Relaxed structures from a DFT study of these cases:
- tricarbonyl(trimethylenemethane)ruthenium adsorbed on a full inhibitor layer of aniline (bound by aniline → C6H6N* + H*; 1.4 per nm²) on dried amorphous SiO2, with strained, exposed Si and 1.4 free OH per nm²
- the reaction O-H* + Ru(tmm)(CO)3 → O-Ru(CO)3(tmm·H)* (Ru(tmm)(CO)3 = tricarbonyl(trimethylenemethane)ruthenium) at a full inhibitor layer of aniline (bound by aniline → C6H6N* + H*; 1.4 per nm²) on dried amorphous SiO2, with strained, exposed Si and 1.4 free OH per nm²
- the reaction Ru(tmm)(CO)3 → Ru(tmm)(CO)2* + CO (Ru(tmm)(CO)3 = tricarbonyl(trimethylenemethane)ruthenium) at a full inhibitor layer of aniline (bound by aniline → C6H6N* + H*; 1.4 per nm²) on dried amorphous SiO2, with strained, exposed Si and 1.4 free OH per nm²
- the reaction [C6H6N]* + Ru(tmm)(CO)3 → [C6H6N]Ru(tmm)(CO)2* + CO (Ru(tmm)(CO)3 = tricarbonyl(trimethylenemethane)ruthenium) at a full inhibitor layer of aniline (bound by aniline → C6H6N* + H*; 1.4 per nm²) on dried amorphous SiO2, with strained, exposed Si and 1.4 free OH per nm²
- tricarbonyl(trimethylenemethane)ruthenium adsorbed on a full inhibitor layer of aniline (bound by aniline → C6H6N* + H*; 1.4 per nm²), less one molecule per cell, on dried amorphous SiO2, with strained, exposed Si and 1.4 free OH per nm²
- the reaction O-H* + Ru(tmm)(CO)3 → O-Ru(CO)3(tmm·H)* (Ru(tmm)(CO)3 = tricarbonyl(trimethylenemethane)ruthenium) at a full inhibitor layer of aniline (bound by aniline → C6H6N* + H*; 1.4 per nm²), less one molecule per cell, on dried amorphous SiO2, with strained, exposed Si and 1.4 free OH per nm²
- the reaction Ru(tmm)(CO)3 → Ru(tmm)(CO)2* + CO (Ru(tmm)(CO)3 = tricarbonyl(trimethylenemethane)ruthenium) at a full inhibitor layer of aniline (bound by aniline → C6H6N* + H*; 1.4 per nm²), less one molecule per cell, on dried amorphous SiO2, with strained, exposed Si and 1.4 free OH per nm²
- the reaction [C6H6N]* + Ru(tmm)(CO)3 → [C6H6N]Ru(tmm)(CO)2* + CO (Ru(tmm)(CO)3 = tricarbonyl(trimethylenemethane)ruthenium) at a full inhibitor layer of aniline (bound by aniline → C6H6N* + H*; 1.4 per nm²), less one molecule per cell, on dried amorphous SiO2, with strained, exposed Si and 1.4 free OH per nm²

They can include metastable forms and reference structures, such as a clean host or a free molecule. Learned potentials proposed many of the starting structures, and made any amorphous part.

A slab (C19H28N2O61RuSi29), relaxed in r2SCAN+rVV10 with the first 34 atoms held:
140
Lattice="12.0481 0 0 -0.1842 12.0409 0 0 0 30" pbc="T T F"
H 6.495 8.504 6
H 1.397 2.37 6.221
H 5.891 4.253 6.189
H 11.44 11.547 6.236
O 0.269 11.591 6.618
O 0.771 2.226 6.933
O 8.161 3.645 7.092
H 10.633 4.226 7.212
Si 6.606 3.958 7.436
Si 6.571 8.685 7.449
Si 0.771 0.764 7.654
O 7.192 10.182 7.744
H 2.94 4.14 7.884
Si 9.444 3.98 8.027
O 5.941 2.668 8.148
O 7.549 7.546 8.092
O 5.076 8.57 8.086
O 2.237 0.405 8.21
O 6.488 5.182 8.481
O 9.145 0.083 8.704
O 11.695 0.874 8.784
O 9.067 5.368 8.81
O 3.884 10.753 8.875
O 9.703 2.679 8.951
Si 7.654 6.183 8.968
Si 7.948 10.878 9.001
Si 3.326 0.06 9.346
Si 10.2 1.178 9.301
Si 4.285 9.267 9.312
O 8.806 9.659 9.647
O 2.968 8.441 9.835
O 6.863 11.426 10.101
O 5.329 9.28 10.562
O 2.308 11.819 10.685
Si 3.026 4.293 9.32
O 3.065 5.891 9.429
O 4.474 1.16 9.661
Si 5.363 2.512 9.66
O 4.383 3.738 9.995
O 1.807 3.586 10.122
O 7.337 6.411 10.546
Si 2.859 7.009 10.543
O 6.545 2.637 10.768
O 10.365 1.113 10.903
O 1.393 6.744 11.185
Si 9.156 9.495 11.234
O 10.613 10.077 11.548
Si 1.333 3.306 11.649
O 11.763 3.279 11.561
O 4.117 7.032 11.579
O 9.057 3.21 11.732
O 9.005 7.97 11.713
Si 7.08 11.517 11.714
Si 10.463 2.391 11.901
Si 4.963 8.393 11.917
O 7.978 0.883 11.997
Si 7.628 2.456 11.955
Si 7.676 7.075 11.978
Si 1.994 0.281 12.126
O 8.102 10.347 12.116
O 1.985 1.914 12.202
O 0.301 11.832 12.342
O 6.399 7.953 12.506
O 1.778 4.572 12.591
Si 1.182 6.096 12.659
O 5.83 11.435 12.747
Si 11.388 10.647 12.842
O 4.01 9.259 12.887
O 7.998 6.044 13.187
O 11.724 6.023 13.257
O 2.706 11.581 13.254
O 10.674 1.893 13.416
O 7.114 2.817 13.447
O 0.166 9.378 13.395
O 1.903 7.213 13.605
Si 3.326 10.253 13.969
O 10.415 11.338 13.96
Si 1.091 8.433 14.335
H 5.475 4.715 14.374
Si 5.851 11.43 14.404
Si 10.22 0.795 14.508
H 1.049 0.707 14.669
O 8.62 0.898 14.728
Si 8.399 6.492 14.71
Si 7.351 1.943 14.816
H 3.052 4.998 14.807
H 7.6 8.683 14.779
Si 11.481 6.204 14.88
O 8.372 8.101 14.856
O 2.236 9.448 14.872
O 4.486 10.778 14.947
H 7.928 10.834 14.906
O 6.108 0.907 14.953
O 7.038 10.468 14.964
O 9.904 6.065 15.109
H 3.312 1.516 15.225
C 5.128 5.325 15.202
O 0.058 7.66 15.329
C 3.772 5.494 15.445
C 1.205 1.321 15.548
O 0.272 5.135 15.744
H 0.043 4.206 15.848
C 2.478 1.769 15.87
H 7.514 3.895 15.923
N 7.453 5.643 15.883
N 10.875 1.207 16.025
O 7.525 2.911 16.069
C 6.057 5.906 16.062
H 9.913 9.337 16.139
C 0.111 1.633 16.36
C 3.334 6.256 16.522
H 11.463 10.249 16.548
H 10.19 1.369 16.749
H 2.273 6.359 16.714
H 7.934 5.742 16.775
C 10.481 9.912 16.86
C 2.69 2.527 17.016
C 5.623 6.683 17.134
H 3.682 2.883 17.259
C 4.263 6.859 17.36
C 0.329 2.393 17.517
H 7.963 9.538 17.643
C 1.609 2.829 17.836
H 6.355 7.136 17.796
C 9.797 10.669 17.86
H 11.537 2.642 18.157
O 9.501 6.197 18.233
H 3.93 7.46 18.197
C 8.586 10.081 18.344
C 9.89 7.251 18.477
H 11.622 11.607 18.57
H 1.757 3.424 18.729
O 1.42 8.371 18.838
C 0.302 8.603 18.902
Ru 10.478 9.006 18.908
C 10.643 11.244 18.861
H 8.077 10.544 19.18
H 10.189 11.728 19.717
C 10.167 8.866 20.794
O 9.974 8.817 21.92

A slab (C19H28N2O61RuSi29), relaxed in r2SCAN+rVV10 with the first 34 atoms held:
140
Lattice="12.0481 0 0 -0.1842 12.0409 0 0 0 30" pbc="T T F"
H 6.495 8.504 6
H 1.397 2.37 6.221
H 5.891 4.253 6.189
H 11.44 11.547 6.236
O 0.269 11.591 6.618
O 0.771 2.226 6.933
O 8.161 3.645 7.092
H 10.633 4.226 7.212
Si 6.606 3.958 7.436
Si 6.571 8.685 7.449
Si 0.771 0.764 7.654
O 7.192 10.182 7.744
H 2.94 4.14 7.884
Si 9.444 3.98 8.027
O 5.941 2.668 8.148
O 7.549 7.546 8.092
O 5.076 8.57 8.086
O 2.237 0.405 8.21
O 6.488 5.182 8.481
O 9.145 0.083 8.704
O 11.695 0.874 8.784
O 9.067 5.368 8.81
O 3.884 10.753 8.875
O 9.703 2.679 8.951
Si 7.654 6.183 8.968
Si 7.948 10.878 9.001
Si 3.326 0.06 9.346
Si 10.2 1.178 9.301
Si 4.285 9.267 9.312
O 8.806 9.659 9.647
O 2.968 8.441 9.835
O 6.863 11.426 10.101
O 5.329 9.28 10.562
O 2.308 11.819 10.685
Si 3.026 4.292 9.321
O 3.062 5.89 9.431
O 4.474 1.16 9.661
Si 5.364 2.511 9.661
O 4.384 3.738 9.995
O 1.809 3.584 10.124
O 7.336 6.41 10.545
Si 2.86 7.01 10.544
O 6.547 2.634 10.769
O 10.365 1.111 10.903
O 1.396 6.747 11.193
Si 9.151 9.494 11.236
O 11.765 3.275 11.565
O 4.118 7.032 11.58
O 10.605 10.08 11.555
O 9.061 3.206 11.738
Si 1.336 3.303 11.651
O 9.002 7.968 11.711
Si 7.076 11.52 11.711
Si 10.466 2.385 11.905
Si 4.964 8.392 11.918
O 7.98 0.881 12.001
Si 7.63 2.455 11.957
Si 7.675 7.071 11.978
Si 1.993 0.278 12.126
O 8.093 10.345 12.118
O 1.988 1.912 12.203
O 0.298 11.832 12.342
O 6.398 7.949 12.506
O 1.781 4.569 12.594
Si 1.186 6.094 12.664
O 5.819 11.447 12.736
Si 11.387 10.646 12.847
O 4.013 9.258 12.891
O 7.997 6.032 13.181
O 11.727 6.023 13.258
O 2.703 11.576 13.254
O 10.68 1.882 13.419
O 7.114 2.817 13.448
O 0.174 9.376 13.385
O 1.902 7.207 13.618
Si 3.326 10.253 13.971
O 10.418 11.329 13.974
Si 1.09 8.435 14.334
H 5.477 4.673 14.421
Si 5.847 11.433 14.393
Si 10.226 0.791 14.519
H 1.033 0.831 14.599
O 8.626 0.906 14.735
Si 8.405 6.489 14.7
Si 7.353 1.943 14.818
O 8.387 8.1 14.816
H 7.598 8.664 14.801
H 7.936 10.763 14.758
H 3.054 4.962 14.854
Si 11.482 6.204 14.88
O 2.237 9.446 14.875
O 7.037 10.46 14.929
O 4.486 10.783 14.947
O 6.113 0.904 14.953
O 9.906 6.052 15.1
H 3.304 1.604 15.171
C 5.132 5.311 15.228
O 0.045 7.671 15.329
C 1.205 1.376 15.517
C 3.776 5.482 15.471
O 0.283 5.143 15.745
C 2.482 1.806 15.847
H 0.065 4.209 15.829
H 7.512 3.897 15.927
N 7.458 5.659 15.886
N 10.887 1.204 16.031
O 7.516 2.914 16.071
C 6.062 5.927 16.063
H 9.753 9.509 16.331
C 0.126 1.619 16.371
C 3.339 6.278 16.525
H 2.278 6.376 16.719
H 10.209 1.342 16.767
H 7.942 5.767 16.776
C 2.711 2.482 17.04
C 5.63 6.746 17.104
H 8.557 10.686 17.089
C 9.5 10.155 17.163
H 3.707 2.823 17.292
C 4.27 6.919 17.332
H -0.064 9.214 17.345
C 0.36 2.301 17.571
H 6.361 7.237 17.738
C 1.644 2.722 17.897
C 10.545 10.714 17.962
H 3.944 7.552 18.149
H 11.579 2.5 18.241
O 9.774 6.298 18.185
C 11.682 9.871 18.151
C 9.791 7.382 18.565
H 1.805 3.254 18.827
H 0.409 10.187 18.838
C 10.104 11.414 19.129
H 9.178 11.976 19.085
Ru 9.788 9.189 19.162
C 7.95 9.217 19.686
H 10.843 11.763 19.84
O 6.84 9.259 19.962
C 10.544 8.861 20.892
O 11.017 8.696 21.92

A slab (C19H28N2O61RuSi29), relaxed in r2SCAN+rVV10 with the first 34 atoms held:
140
Lattice="12.0481 0 0 -0.1842 12.0409 0 0 0 30" pbc="T T F"
H 6.495 8.504 6
H 1.397 2.37 6.221
H 5.891 4.253 6.189
H 11.44 11.547 6.236
O 0.269 11.591 6.618
O 0.771 2.226 6.933
O 8.161 3.645 7.092
H 10.633 4.226 7.212
Si 6.606 3.958 7.436
Si 6.571 8.685 7.449
Si 0.771 0.764 7.654
O 7.192 10.182 7.744
H 2.94 4.14 7.884
Si 9.444 3.98 8.027
O 5.941 2.668 8.148
O 7.549 7.546 8.092
O 5.076 8.57 8.086
O 2.237 0.405 8.21
O 6.488 5.182 8.481
O 9.145 0.083 8.704
O 11.695 0.874 8.784
O 9.067 5.368 8.81
O 3.884 10.753 8.875
O 9.703 2.679 8.951
Si 7.654 6.183 8.968
Si 7.948 10.878 9.001
Si 3.326 0.06 9.346
Si 10.2 1.178 9.301
Si 4.285 9.267 9.312
O 8.806 9.659 9.647
O 2.968 8.441 9.835
O 6.863 11.426 10.101
O 5.329 9.28 10.562
O 2.308 11.819 10.685
Si 3.025 4.293 9.32
O 3.062 5.89 9.43
O 4.473 1.16 9.661
Si 5.362 2.512 9.66
O 4.382 3.738 9.994
O 1.807 3.584 10.123
O 7.337 6.411 10.545
Si 2.859 7.009 10.544
O 6.545 2.638 10.768
O 10.365 1.113 10.902
O 1.394 6.745 11.19
Si 9.157 9.494 11.233
O 10.615 10.075 11.545
O 11.764 3.279 11.563
O 4.119 7.031 11.579
O 9.058 3.209 11.735
Si 1.334 3.305 11.65
O 9.005 7.97 11.713
Si 7.081 11.517 11.713
Si 10.464 2.389 11.902
Si 4.964 8.392 11.916
O 7.979 0.883 11.994
Si 7.628 2.456 11.954
Si 7.677 7.074 11.978
Si 1.995 0.281 12.127
O 8.104 10.347 12.116
O 1.985 1.914 12.204
O 0.301 11.831 12.341
O 6.4 7.953 12.505
O 1.778 4.571 12.592
Si 1.184 6.095 12.663
O 5.833 11.434 12.749
Si 11.391 10.644 12.838
O 4.012 9.257 12.888
O 7.999 6.042 13.185
O 11.725 6.023 13.259
O 2.706 11.579 13.254
O 10.676 1.887 13.416
O 7.112 2.814 13.447
O 0.173 9.377 13.388
O 1.905 7.21 13.61
Si 3.327 10.252 13.968
O 10.418 11.332 13.959
Si 1.092 8.433 14.334
H 5.467 4.661 14.406
Si 5.852 11.429 14.406
Si 10.22 0.788 14.506
H 1.061 0.575 14.75
O 8.62 0.892 14.722
Si 8.397 6.489 14.708
Si 7.353 1.939 14.815
H 3.045 4.956 14.836
H 7.597 8.68 14.779
Si 11.479 6.208 14.881
O 8.37 8.099 14.853
O 2.237 9.449 14.872
O 4.486 10.779 14.947
H 7.928 10.83 14.912
O 6.109 0.905 14.957
O 7.037 10.464 14.968
O 9.903 6.065 15.11
C 5.122 5.298 15.215
H 3.326 1.372 15.31
O 0.054 7.666 15.327
C 3.766 5.473 15.456
C 1.209 1.235 15.595
O 0.273 5.144 15.748
C 2.484 1.675 15.922
H 7.517 3.892 15.921
H 0.045 4.216 15.865
N 7.45 5.64 15.878
N 10.868 1.196 16.026
O 7.537 2.908 16.066
C 6.053 5.908 16.052
H 9.873 9.346 16.151
C 0.105 1.613 16.366
C 3.331 6.27 16.51
H 11.433 10.251 16.533
H 10.174 1.4 16.733
H 2.271 6.377 16.702
H 7.927 5.741 16.772
C 10.457 9.915 16.864
C 2.688 2.489 17.031
C 5.621 6.723 17.097
H 3.683 2.838 17.277
C 4.262 6.904 17.322
C 0.316 2.426 17.487
H 6.355 7.201 17.739
H 7.955 9.542 17.7
C 1.598 2.854 17.811
C 9.795 10.671 17.881
H 11.516 2.724 18.096
H 3.931 7.534 18.138
O 9.497 6.197 18.232
C 8.594 10.081 18.389
C 9.896 7.247 18.477
H 11.638 11.598 18.558
H 1.739 3.493 18.675
O 1.435 8.368 18.77
C 0.317 8.593 18.857
Ru 10.495 8.998 18.904
C 10.664 11.237 18.867
H 8.104 10.541 19.238
H 10.229 11.718 19.735
C 10.228 8.845 20.796
O 10.059 8.797 21.926

A slab (C12H22N2O58Si29), relaxed in r2SCAN+rVV10 with the first 34 atoms held:
123
Lattice="12.0481 0 0 -0.1842 12.0409 0 0 0 27.5" pbc="T T F"
H 6.495 8.504 6
H 1.397 2.37 6.221
H 5.891 4.253 6.189
H 11.44 11.547 6.235
O 0.269 11.591 6.618
O 0.771 2.226 6.933
O 8.161 3.645 7.092
H 10.633 4.226 7.212
Si 6.606 3.958 7.436
Si 6.571 8.685 7.449
Si 0.771 0.764 7.654
O 7.192 10.182 7.743
H 2.94 4.14 7.884
Si 9.444 3.98 8.027
O 5.941 2.668 8.148
O 7.549 7.546 8.092
O 5.076 8.57 8.086
O 2.237 0.405 8.21
O 6.488 5.182 8.481
O 9.145 0.083 8.704
O 11.695 0.874 8.784
O 9.067 5.368 8.81
O 3.884 10.753 8.875
O 9.703 2.679 8.951
Si 7.654 6.183 8.968
Si 7.948 10.878 9
Si 3.326 0.06 9.347
Si 10.2 1.178 9.301
Si 4.285 9.267 9.312
O 8.806 9.659 9.647
O 2.968 8.441 9.835
O 6.863 11.426 10.101
O 5.329 9.28 10.562
O 2.308 11.819 10.685
Si 3.021 4.295 9.322
O 3.033 5.891 9.448
O 4.473 1.162 9.66
Si 5.362 2.514 9.663
O 4.383 3.744 9.992
O 1.804 3.58 10.122
O 7.334 6.417 10.539
Si 2.854 7.015 10.562
O 6.538 2.634 10.784
O 10.357 1.102 10.904
O 1.404 6.76 11.246
Si 9.18 9.502 11.224
O 10.646 10.068 11.52
Si 1.335 3.295 11.646
O 11.764 3.261 11.567
O 4.131 7.028 11.577
O 9.057 3.2 11.733
O 9.026 7.976 11.688
Si 7.086 11.509 11.711
Si 10.46 2.377 11.905
Si 4.975 8.39 11.916
O 7.966 0.879 12.027
Si 7.626 2.455 11.969
Si 7.701 7.084 11.959
Si 2.005 0.271 12.139
O 8.127 10.354 12.109
O 1.997 1.908 12.195
O 0.31 11.829 12.367
O 6.414 7.945 12.503
O 1.767 4.553 12.606
Si 1.181 6.08 12.707
O 5.83 11.402 12.733
Si 11.4 10.628 12.833
O 4.015 9.233 12.899
O 8.066 6.047 13.142
O 2.726 11.559 13.248
O 11.716 6.009 13.298
O 10.67 1.879 13.422
O 0.184 9.357 13.381
O 7.141 2.825 13.472
O 1.905 7.169 13.684
O 10.375 11.301 13.914
Si 3.333 10.238 13.977
Si 1.081 8.422 14.359
Si 5.867 11.401 14.389
Si 10.251 0.761 14.507
H 0.774 2.357 14.519
Si 8.39 6.515 14.68
O 8.668 0.928 14.797
Si 7.368 1.931 14.833
O 8.446 8.118 14.836
H 7.675 8.706 14.83
H 7.967 10.782 14.785
O 6.139 0.877 14.932
H 3.208 2.442 14.889
Si 11.445 6.21 14.918
O 2.241 9.433 14.88
O 7.073 10.452 14.931
O 4.512 10.745 14.946
H 6.377 5.433 15.034
O 9.863 6.032 15.149
O 0.017 7.676 15.345
C 1.213 1.821 15.351
C 2.584 1.873 15.571
N 7.171 5.713 15.599
H -0.038 4.213 15.824
O 0.223 5.137 15.798
N 11.043 1.046 15.987
H 7.481 3.864 15.953
O 7.438 2.899 16.103
C 0.387 1.085 16.204
C 3.152 1.209 16.65
H 4.817 5.218 16.702
H 10.52 0.788 16.812
H 4.22 1.25 16.814
C 6.796 6.023 16.928
C 0.962 0.415 17.287
C 5.519 5.692 17.38
C 2.33 0.486 17.507
H 8.702 6.87 17.472
C 7.703 6.616 17.807
H 0.146 11.873 17.949
H 2.576 11.998 18.35
C 5.151 5.962 18.689
H 4.155 5.7 19.024
C 7.323 6.882 19.115
C 6.05 6.558 19.565
H 8.035 7.345 19.787
H 5.762 6.767 20.587

A slab (C19H28N2O61RuSi29), relaxed in r2SCAN+rVV10 with the first 34 atoms held:
140
Lattice="12.0481 0 0 -0.1842 12.0409 0 0 0 30" pbc="T T F"
H 6.495 8.504 6
H 1.397 2.37 6.221
H 5.891 4.253 6.189
H 11.44 11.547 6.235
O 0.269 11.591 6.618
O 0.771 2.226 6.933
O 8.161 3.645 7.092
H 10.633 4.226 7.212
Si 6.606 3.958 7.436
Si 6.571 8.685 7.449
Si 0.771 0.764 7.654
O 7.192 10.182 7.744
H 2.94 4.14 7.884
Si 9.444 3.98 8.027
O 5.941 2.668 8.148
O 7.549 7.546 8.092
O 5.076 8.57 8.086
O 2.237 0.405 8.21
O 6.488 5.182 8.481
O 9.145 0.083 8.704
O 11.695 0.874 8.784
O 9.067 5.368 8.81
O 3.884 10.753 8.875
O 9.703 2.679 8.951
Si 7.654 6.183 8.968
Si 7.948 10.878 9.001
Si 3.326 0.06 9.346
Si 10.2 1.178 9.301
Si 4.285 9.267 9.312
O 8.806 9.659 9.647
O 2.968 8.441 9.835
O 6.863 11.426 10.101
O 5.329 9.28 10.562
O 2.308 11.819 10.685
Si 3.02 4.293 9.325
O 3.02 5.89 9.451
O 4.473 1.163 9.661
Si 5.364 2.514 9.661
O 4.387 3.746 9.992
O 1.81 3.572 10.128
O 7.351 6.408 10.552
Si 2.853 7.015 10.566
O 6.558 2.626 10.764
O 10.371 1.114 10.905
Si 9.183 9.489 11.219
O 1.418 6.76 11.279
O 10.658 10.054 11.472
O 11.788 3.267 11.604
O 4.138 7.024 11.57
O 9.075 3.198 11.749
Si 1.361 3.302 11.665
O 9.024 7.97 11.705
Si 7.098 11.51 11.704
Si 10.483 2.378 11.922
Si 4.974 8.388 11.909
O 7.982 0.876 12.025
Si 7.639 2.453 11.955
Si 7.697 7.078 11.985
Si 2.008 0.282 12.136
O 8.137 10.352 12.106
O 2.019 1.913 12.21
O 0.307 11.852 12.359
O 6.412 7.957 12.502
O 1.84 4.553 12.609
Si 1.236 6.071 12.747
O 5.836 11.401 12.715
Si 11.402 10.631 12.782
O 4.011 9.235 12.887
O 8.028 6.08 13.216
O 2.741 11.576 13.24
O 0.23 9.383 13.311
O 10.686 1.86 13.436
O 7.118 2.821 13.443
O 11.803 5.954 13.38
O 1.948 7.192 13.707
O 10.316 11.273 13.828
Si 3.342 10.254 13.958
Si 1.095 8.459 14.325
Si 5.88 11.398 14.366
Si 10.228 0.719 14.477
H 7.985 10.675 14.579
H 0.78 2.345 14.736
Si 8.447 6.576 14.725
O 8.663 0.976 14.81
Si 7.34 1.943 14.806
O 8.431 8.182 14.811
O 6.126 0.873 14.913
H 7.642 8.74 14.877
O 2.248 9.468 14.87
O 7.101 10.469 14.905
O 4.534 10.729 14.931
Si 11.534 6.217 14.999
H 3.221 2.311 15.096
O 9.927 6.098 15.12
H 5.619 7.54 15.084
O 0.011 7.771 15.313
C 1.217 1.647 15.439
C 2.586 1.649 15.673
H 7.147 3.881 15.847
N 11.04 0.832 15.97
O 0.218 5.207 15.962
N 7.487 5.799 15.955
O 7.357 2.951 16.056
O 3.692 4.785 16.053
C 0.385 0.787 16.161
C 5.6 7.353 16.154
H 3.994 8.72 16.513
C 3.141 0.824 16.645
H 8.128 5.322 16.58
H 10.525 0.444 16.749
H 10.81 3.182 16.715
C 2.799 5.041 16.707
C 6.498 6.445 16.72
H 4.207 0.839 16.824
C 4.674 8.005 16.957
H 9.956 4.673 17.132
C 0.764 11.974 17.113
C 2.129 12.006 17.36
C 10.45 3.794 17.537
C 1.32 7.382 17.692
H 0.125 11.286 17.659
Ru 1.245 5.467 17.774
H 0.756 2.541 17.917
O 1.38 8.51 17.86
H 9.716 3.209 18.103
C 6.417 6.175 18.09
H 2.551 11.339 18.104
C 4.615 7.753 18.323
C 11.537 4.178 18.486
H 7.102 5.455 18.529
C 0.663 3.4 18.568
H 10.617 6.067 18.913
C 5.486 6.824 18.883
H 3.901 8.278 18.945
C 11.467 5.432 19.134
C 2.235 5.555 19.344
H 1.217 3.337 19.497
H 5.445 6.608 19.943
H 11.9 5.574 20.117
O 2.815 5.597 20.331

A slab (C12H22N2O58Si29), relaxed in r2SCAN+rVV10 with the first 34 atoms held:
123
Lattice="12.0481 0 0 -0.1842 12.0409 0 0 0 27.5" pbc="T T F"
H 6.495 8.504 6
H 1.397 2.37 6.221
H 5.891 4.253 6.189
H 11.44 11.547 6.235
O 0.269 11.591 6.618
O 0.771 2.226 6.933
O 8.161 3.645 7.092
H 10.633 4.226 7.212
Si 6.606 3.958 7.436
Si 6.571 8.685 7.449
Si 0.771 0.764 7.654
O 7.192 10.182 7.743
H 2.94 4.14 7.884
Si 9.444 3.98 8.027
O 5.941 2.668 8.148
O 7.549 7.546 8.092
O 5.076 8.57 8.086
O 2.237 0.405 8.21
O 6.488 5.182 8.481
O 9.145 0.083 8.704
O 11.695 0.874 8.784
O 9.067 5.368 8.81
O 3.884 10.753 8.875
O 9.703 2.679 8.951
Si 7.654 6.183 8.968
Si 7.948 10.878 9
Si 3.326 0.06 9.347
Si 10.2 1.178 9.301
Si 4.285 9.267 9.312
O 8.806 9.659 9.647
O 2.968 8.441 9.835
O 6.863 11.426 10.101
O 5.329 9.28 10.562
O 2.308 11.819 10.685
Si 3.028 4.294 9.318
O 3.073 5.891 9.427
O 4.474 1.159 9.66
Si 5.362 2.51 9.66
O 4.381 3.735 9.998
O 1.804 3.59 10.117
O 7.339 6.407 10.547
Si 2.861 7.009 10.54
O 6.542 2.632 10.771
O 10.362 1.111 10.903
O 1.391 6.74 11.173
Si 9.156 9.496 11.235
Si 1.332 3.305 11.641
O 11.762 3.272 11.563
O 4.115 7.032 11.581
O 10.612 10.079 11.552
O 9.054 3.211 11.727
O 9.005 7.97 11.708
Si 7.077 11.518 11.713
Si 10.457 2.39 11.901
Si 4.962 8.393 11.917
O 7.979 0.882 12.006
Si 7.627 2.455 11.957
Si 7.678 7.075 11.979
Si 1.993 0.275 12.128
O 8.097 10.346 12.116
O 1.988 1.914 12.193
O 0.296 11.837 12.349
O 6.398 7.949 12.504
O 1.769 4.571 12.588
Si 1.173 6.099 12.647
O 5.822 11.443 12.739
Si 11.384 10.649 12.85
O 4.012 9.261 12.887
O 8.005 6.048 13.192
O 11.712 6.027 13.238
O 2.701 11.578 13.258
O 10.659 1.901 13.422
O 7.12 2.823 13.449
O 0.164 9.381 13.403
O 1.893 7.212 13.595
Si 3.325 10.253 13.971
O 10.401 11.339 13.959
H 0.905 1.459 14.35
H 5.56 4.865 14.253
Si 1.088 8.431 14.338
Si 5.847 11.436 14.397
Si 10.22 0.797 14.515
H 3.126 5.027 14.654
Si 8.418 6.521 14.706
O 8.625 0.915 14.754
Si 7.347 1.951 14.821
O 8.414 8.128 14.816
H 7.639 8.711 14.79
H 7.936 10.819 14.83
O 6.108 0.911 14.948
H 3.171 2.226 14.922
Si 11.486 6.197 14.866
O 2.243 9.437 14.871
O 7.042 10.476 14.943
O 4.489 10.777 14.946
C 5.177 5.374 15.131
O 9.912 6.064 15.116
O 0.063 7.647 15.332
C 1.142 1.719 15.372
C 3.812 5.473 15.36
H 0.177 4.149 15.588
C 2.418 2.158 15.699
O 0.272 5.1 15.703
H 7.515 3.904 15.926
N 7.471 5.693 15.898
N 10.915 1.164 16.026
O 7.496 2.926 16.074
C 6.068 5.891 16.071
C 0.15 1.607 16.352
C 3.324 6.098 16.501
H 2.257 6.139 16.677
H 10.267 1.198 16.8
H 7.943 5.805 16.791
C 2.728 2.514 17.005
C 5.584 6.529 17.21
H 3.719 2.87 17.253
C 4.216 6.633 17.42
C 0.466 1.972 17.665
H 6.283 6.936 17.932
C 1.741 2.419 17.98
H 3.849 7.13 18.31
H 11.755 1.899 18.437
H 1.962 2.7 19.002
